Relaxed structures: Rh(001) on TiO2(001) (brookite structure)

The metal film is strained to fit the substrate, and the learned potential PET-MAD placed it. DFT then relaxed the substrate's upper half and the film's two nearest planes, with the rest of the film rigid.

The substrate's slab alone (64 O and 32 Ti atoms), relaxed in r2SCAN+rVV10:
96
Lattice="0 9.1697 0 -10.2424 0 0 0 0 28.5893" pbc="T T F"
O -8.257 0.072 5.5
O -3.136 0.072 5.5
O -9.666 4.658 5.5
O -4.545 4.658 5.5
O -5.485 2.095 5.737
O -0.364 2.095 5.737
O -7.317 6.679 5.737
O -2.196 6.679 5.737
Ti -7.043 1.218 6.2
Ti -1.922 1.218 6.2
Ti -5.759 5.803 6.2
Ti -0.637 5.803 6.2
Ti -9.753 3.297 6.796
Ti -4.632 3.297 6.796
Ti -8.171 7.882 6.796
Ti -3.05 7.882 6.796
O -8.009 2.518 7.031
O -2.888 2.518 7.031
O -9.914 7.103 7.031
O -4.793 7.103 7.031
O -6.137 4.498 7.357
O -1.016 4.498 7.357
O -6.665 9.082 7.356
O -1.544 9.082 7.356
O -8.662 4.518 8.391
O -3.541 4.518 8.391
O -9.261 9.103 8.391
O -4.14 9.103 8.391
O -5.39 2.433 8.517
O -0.268 2.433 8.517
O -7.413 7.018 8.518
O -2.292 7.018 8.518
Ti -7.065 3.425 8.71
Ti -1.943 3.425 8.71
Ti -5.738 8.009 8.71
Ti -0.617 8.009 8.71
Ti -9.533 1.183 9.699
Ti -4.412 1.183 9.699
Ti -8.391 5.767 9.699
Ti -3.27 5.767 9.699
O -7.864 2.114 9.786
O -2.743 2.114 9.786
O -10.06 6.699 9.786
O -4.939 6.699 9.786
O -6.062 0.09 9.997
O -0.941 0.09 9.997
O -6.741 4.675 9.997
O -1.62 4.675 9.997
O -8.613 0.081 11.096
O -3.491 0.081 11.096
O -9.312 4.665 11.096
O -4.191 4.665 11.096
O -5.342 2.116 11.298
O -0.221 2.116 11.298
O -7.463 6.701 11.298
O -2.342 6.701 11.298
Ti -6.997 1.19 11.449
Ti -1.875 1.19 11.449
Ti -5.806 5.775 11.45
Ti -0.685 5.775 11.45
Ti -9.643 3.411 12.376
Ti -4.522 3.411 12.376
Ti -8.281 7.996 12.376
Ti -3.16 7.996 12.376
O -7.97 2.406 12.599
O -2.849 2.406 12.599
O -9.956 6.991 12.599
O -4.834 6.991 12.599
O -6.105 4.499 12.728
O -0.983 4.499 12.728
O -6.699 9.085 12.728
O -1.578 9.085 12.728
O -8.701 4.475 13.745
O -3.58 4.475 13.745
O -9.224 9.06 13.745
O -4.103 9.06 13.745
O -5.458 2.494 14.066
O -0.337 2.494 14.066
O -7.345 7.079 14.066
O -2.224 7.079 14.066
Ti -7.195 3.286 14.319
Ti -2.074 3.286 14.319
Ti -5.608 7.87 14.32
Ti -0.487 7.87 14.32
Ti -9.6 1.203 14.893
Ti -4.479 1.203 14.893
Ti -8.325 5.788 14.892
Ti -3.204 5.788 14.892
O -8.049 2.079 15.373
O -2.928 2.079 15.373
O -9.876 6.664 15.373
O -4.755 6.664 15.373
O -5.692 0.06 15.605
O -0.57 0.06 15.605
O -7.111 4.645 15.604
O -1.99 4.645 15.604

The strained film alone (52 Rh atoms), relaxed in r2SCAN+rVV10:
52
Lattice="0 9.1697 0 -10.2424 0 0 0 0 28.5893" pbc="T T F"
Rh -7.87 0.28 17.645
Rh -3.931 0.986 17.645
Rh -10.233 1.691 17.645
Rh -6.294 2.397 17.645
Rh -2.355 3.102 17.645
Rh -8.658 3.807 17.645
Rh -4.718 4.513 17.645
Rh -0.779 5.218 17.645
Rh -7.082 5.923 17.645
Rh -3.143 6.629 17.645
Rh -9.446 7.334 17.645
Rh -5.506 8.039 17.645
Rh -1.567 8.745 17.645
Rh -5.904 0.633 19.483
Rh -1.965 1.338 19.483
Rh -8.268 2.043 19.483
Rh -4.328 2.749 19.483
Rh -0.389 3.454 19.483
Rh -6.692 4.159 19.483
Rh -2.753 4.865 19.483
Rh -9.056 5.57 19.483
Rh -5.116 6.275 19.483
Rh -1.177 6.981 19.483
Rh -7.48 7.686 19.483
Rh -3.54 8.392 19.483
Rh -9.843 9.097 19.483
Rh -7.875 0.279 21.388
Rh -3.935 0.985 21.388
Rh -10.238 1.69 21.388
Rh -6.299 2.396 21.388
Rh -2.36 3.101 21.388
Rh -8.663 3.806 21.388
Rh -4.723 4.512 21.388
Rh -0.784 5.217 21.388
Rh -7.087 5.922 21.388
Rh -3.148 6.628 21.388
Rh -9.45 7.333 21.388
Rh -5.511 8.038 21.388
Rh -1.572 8.744 21.388
Rh -5.905 0.632 23.282
Rh -1.966 1.338 23.282
Rh -8.269 2.043 23.282
Rh -4.329 2.748 23.282
Rh -0.39 3.454 23.282
Rh -6.693 4.159 23.282
Rh -2.754 4.864 23.282
Rh -9.057 5.57 23.282
Rh -5.117 6.275 23.282
Rh -1.178 6.98 23.282
Rh -7.481 7.686 23.282
Rh -3.541 8.391 23.282
Rh -9.845 9.097 23.282
